Relaxed structures: Cu4ZrS4

Biaxial strain was applied to Cu4ZrS4 in the (110) plane. Positive strain is tensile. Indices refer to the conventional cell of the ordered crystal (I-42m). The atoms and the rest of the lattice relaxed, so that the only stress is the imposed one.

Cu4ZrS4 (I-42m), relaxed in LDA (GPAW):
{"group": "I-42m", "cell": {"a": 5.422, "c": 10.567}, "sites": [["Cu", "4c", 0, 0.5, 0], ["Cu", "4e", 0, 0, 0.2587], ["S", "8i", 0.2464, 0.2464, 0.6288], ["Zr", "2a", 0, 0, 0]]}

Cu4ZrS4 (I-42m), relaxed in r2SCAN+D3(BJ) (our DFT code):
{"group": "I-42m", "cell": {"a": 5.511, "c": 10.666}, "sites": [["Cu", "4c", 0, 0.5, 0], ["Cu", "4e", 0, 0, 0.2608], ["S", "8i", 0.2478, 0.2478, 0.6286], ["Zr", "2a", 0, 0, 0]]}

Cu4ZrS4 (I-42m), -1.6% biaxial strain in the (110) plane, relaxed in r2SCAN (our DFT code):
{"group": "Fmm2", "cell": {"a": 7.717, "b": 7.942, "c": 10.57}, "sites": [["Cu", "4a", 0, 0, 0.2622], ["Cu", "4a", 0, 0, 0.737], ["Cu", "8b", 0.25, 0.25, 0.4983], ["S", "8c", 0, 0.2485, 0.6291], ["S", "8d", 0.2481, 0, 0.3717], ["Zr", "4a", 0, 0, 0.0026]]}

Cu4ZrS4 (I-42m), -1.6% biaxial strain in the (110) plane, relaxed in PBEsol (our DFT code):
{"group": "Fmm2", "cell": {"a": 7.624, "b": 7.849, "c": 10.491}, "sites": [["Cu", "4a", 0, 0, 0.2603], ["Cu", "4a", 0, 0, 0.7387], ["Cu", "8b", 0.25, 0.25, 0.4983], ["S", "8c", 0, 0.2469, 0.6296], ["S", "8d", 0.2465, 0, 0.3713], ["Zr", "4a", 0, 0, 0.0026]]}

Cu4ZrS4 (I-42m), -1.6% biaxial strain in the (110) plane, relaxed in r2SCAN+D3(BJ) (our DFT code):
{"group": "Fmm2", "cell": {"a": 7.669, "b": 7.894, "c": 10.495}, "sites": [["Cu", "4a", 0, 0, 0.2631], ["Cu", "4a", 0, 0, 0.7379], ["Cu", "8b", 0.25, 0.25, 0.0019], ["S", "8c", 0, 0.2477, 0.3704], ["S", "8d", 0.2475, 0, 0.6287], ["Zr", "4a", 0, 0, 0.9972]]}

Cu4ZrS4 (I-42m), -0.8% biaxial strain in the (110) plane, relaxed in r2SCAN (our DFT code):
{"group": "Fmm2", "cell": {"a": 7.779, "b": 7.891, "c": 10.656}, "sites": [["Cu", "4a", 0, 0, 0.2619], ["Cu", "4a", 0, 0, 0.7385], ["Cu", "8b", 0.25, 0.25, 0.0008], ["S", "8c", 0, 0.2486, 0.3714], ["S", "8d", 0.2483, 0, 0.6282], ["Zr", "4a", 0, 0, 0.9988]]}

Cu4ZrS4 (I-42m), -0.8% biaxial strain in the (110) plane, relaxed in PBEsol (our DFT code):
{"group": "Fmm2", "cell": {"a": 7.686, "b": 7.797, "c": 10.576}, "sites": [["Cu", "4a", 0, 0, 0.2602], ["Cu", "4a", 0, 0, 0.7403], ["Cu", "8b", 0.25, 0.25, 0.0008], ["S", "8c", 0, 0.2469, 0.3708], ["S", "8d", 0.2466, 0, 0.6287], ["Zr", "4a", 0, 0, 0.9987]]}

Cu4ZrS4 (I-42m), -0.8% biaxial strain in the (110) plane, relaxed in r2SCAN+D3(BJ) (our DFT code):
{"group": "Fmm2", "cell": {"a": 7.731, "b": 7.843, "c": 10.581}, "sites": [["Cu", "4a", 0, 0, 0.2619], ["Cu", "4a", 0, 0, 0.7386], ["Cu", "8b", 0.25, 0.25, 0.0009], ["S", "8c", 0, 0.2478, 0.3709], ["S", "8d", 0.2476, 0, 0.6286], ["Zr", "4a", 0, 0, 0.9987]]}

Cu4ZrS4 (I-42m), +0.8% biaxial strain in the (110) plane, relaxed in r2SCAN (our DFT code):
{"group": "Fmm2", "cell": {"a": 7.794, "b": 7.905, "c": 10.827}, "sites": [["Cu", "4a", 0, 0, 0.2601], ["Cu", "4a", 0, 0, 0.7403], ["Cu", "8b", 0.25, 0.25, 0.0007], ["S", "8c", 0, 0.2491, 0.3721], ["S", "8d", 0.2486, 0, 0.6276], ["Zr", "4a", 0, 0, 0.9989]]}

Cu4ZrS4 (I-42m), +0.8% biaxial strain in the (110) plane, relaxed in PBEsol (our DFT code):
{"group": "Fmm2", "cell": {"a": 7.699, "b": 7.81, "c": 10.747}, "sites": [["Cu", "4a", 0, 0, 0.2585], ["Cu", "4a", 0, 0, 0.742], ["Cu", "8b", 0.25, 0.25, 0.0007], ["S", "8c", 0, 0.2473, 0.3714], ["S", "8d", 0.2468, 0, 0.6282], ["Zr", "4a", 0, 0, 0.9989]]}

Cu4ZrS4 (I-42m), +0.8% biaxial strain in the (110) plane, relaxed in r2SCAN+D3(BJ) (our DFT code):
{"group": "Fmm2", "cell": {"a": 7.745, "b": 7.856, "c": 10.751}, "sites": [["Cu", "4a", 0, 0, 0.2602], ["Cu", "4a", 0, 0, 0.7402], ["Cu", "8b", 0.25, 0.25, 0.0008], ["S", "8c", 0, 0.2482, 0.3715], ["S", "8d", 0.2478, 0, 0.628], ["Zr", "4a", 0, 0, 0.9988]]}

Cu4ZrS4 (I-42m), +1.6% biaxial strain in the (110) plane, relaxed in r2SCAN (our DFT code):
{"group": "Fmm2", "cell": {"a": 7.749, "b": 7.968, "c": 10.913}, "sites": [["Cu", "4a", 0, 0, 0.2593], ["Cu", "4a", 0, 0, 0.7414], ["Cu", "8b", 0.25, 0.25, 0.0012], ["S", "8c", 0, 0.2497, 0.3723], ["S", "8d", 0.2484, 0, 0.6271], ["Zr", "4a", 0, 0, 0.998]]}

Cu4ZrS4 (I-42m), +1.6% biaxial strain in the (110) plane, relaxed in PBEsol (our DFT code):
{"group": "Fmm2", "cell": {"a": 7.652, "b": 7.872, "c": 10.832}, "sites": [["Cu", "4a", 0, 0, 0.2579], ["Cu", "4a", 0, 0, 0.7431], ["Cu", "8b", 0.25, 0.25, 0.0013], ["S", "8c", 0, 0.2478, 0.3716], ["S", "8d", 0.2467, 0, 0.6277], ["Zr", "4a", 0, 0, 0.9979]]}

Cu4ZrS4 (I-42m), +1.6% biaxial strain in the (110) plane, relaxed in LDA (GPAW):
{"group": "Fmm2", "cell": {"a": 7.57, "b": 7.79, "c": 10.735}, "sites": [["Cu", "4a", 0, 0, 0.2577], ["Cu", "4a", 0, 0, 0.7435], ["Cu", "8b", 0.25, 0.25, 0.0014], ["S", "8c", 0, 0.2472, 0.3713], ["S", "8d", 0.2462, 0, 0.6278], ["Zr", "4a", 0, 0, 0.9978]]}

Cu4ZrS4 (I-42m), +1.6% biaxial strain in the (110) plane, relaxed in r2SCAN+D3(BJ) (our DFT code):
{"group": "Fmm2", "cell": {"a": 7.698, "b": 7.918, "c": 10.837}, "sites": [["Cu", "4a", 0, 0, 0.2586], ["Cu", "4a", 0, 0, 0.7404], ["Cu", "8b", 0.25, 0.25, 0.4986], ["S", "8c", 0, 0.2487, 0.6283], ["S", "8d", 0.2477, 0, 0.3725], ["Zr", "4a", 0, 0, 0.0022]]}

Cu4ZrS4 (I-42m), +1.6% biaxial strain in the (110) plane, other dimensions held, relaxed in r2SCAN (our DFT code):
{"group": "Fmm2", "cell": {"a": 7.842, "b": 7.968, "c": 10.913}, "sites": [["Cu", "4a", 0, 0, 0.2598], ["Cu", "4a", 0, 0, 0.7405], ["Cu", "8b", 0.25, 0.25, 0.0006], ["S", "8c", 0, 0.2499, 0.8727], ["S", "8d", 0.2494, 0, 0.6271], ["Zr", "4a", 0, 0, 0.9989]]}

Cu4ZrS4 (I-42m), +1.6% biaxial strain in the (110) plane, other dimensions held, relaxed in PBEsol (our DFT code):
{"group": "Fmm2", "cell": {"a": 7.748, "b": 7.872, "c": 10.832}, "sites": [["Cu", "4a", 0, 0, 0.2583], ["Cu", "4a", 0, 0, 0.7421], ["Cu", "8b", 0.25, 0.25, 0.0006], ["S", "8c", 0, 0.2483, 0.372], ["S", "8d", 0.2476, 0, 0.6277], ["Zr", "4a", 0, 0, 0.9989]]}

Cu4ZrS4 (I-42m), +1.6% biaxial strain in the (110) plane, other dimensions held, relaxed in r2SCAN+D3(BJ) (our DFT code):
{"group": "Fmm2", "cell": {"a": 7.793, "b": 7.918, "c": 10.837}, "sites": [["Cu", "4a", 0, 0, 0.2597], ["Cu", "4a", 0, 0, 0.7399], ["Cu", "8b", 0.25, 0.25, 0.4993], ["S", "8c", 0, 0.2492, 0.6279], ["S", "8d", 0.2486, 0, 0.3725], ["Zr", "4a", 0, 0, 0.0012]]}
